Relaxed structures: Fm-3m Ca(100) on I-42d CuPN2(101)

5 cells of Ca(100) on 4 of CuPN2(101), with [031] along [10-1]; the film is strained by +1.3% and +0.9% in the plane and −1.7% along its normal. The learned potential PET-MAD placed the film on the substrate, for up to three pairs of terminations. DFT then relaxed up to 6 Å on each side of the interface, with the rest of the substrate held and the rest of the film rigid, and the same atoms of each slab alone.

The strained slab of Fm-3m Ca(100) alone (Ca25), relaxed in r2SCAN+rVV10:
25
Lattice="0 8.8651 0 -8.9001 0 0 0 0 24" pbc="T T F"
Ca -3.896 1.113 6.659
Ca -0.335 2.886 6.659
Ca -5.676 4.659 6.659
Ca -2.115 6.432 6.659
Ca -7.455 8.205 6.659
Ca -1.229 0.232 9.292
Ca -6.569 2.006 9.292
Ca -3.009 3.778 9.292
Ca -8.349 5.551 9.292
Ca -4.789 7.324 9.292
Ca -3.899 1.125 11.999
Ca -0.339 2.898 11.999
Ca -5.679 4.671 11.999
Ca -2.119 6.444 11.999
Ca -7.459 8.217 11.999
Ca -1.229 0.233 14.708
Ca -6.569 2.006 14.708
Ca -3.009 3.779 14.708
Ca -8.349 5.552 14.708
Ca -4.789 7.325 14.708
Ca -3.896 1.113 17.341
Ca -0.336 2.886 17.341
Ca -5.676 4.659 17.341
Ca -2.116 6.432 17.341
Ca -7.456 8.205 17.341
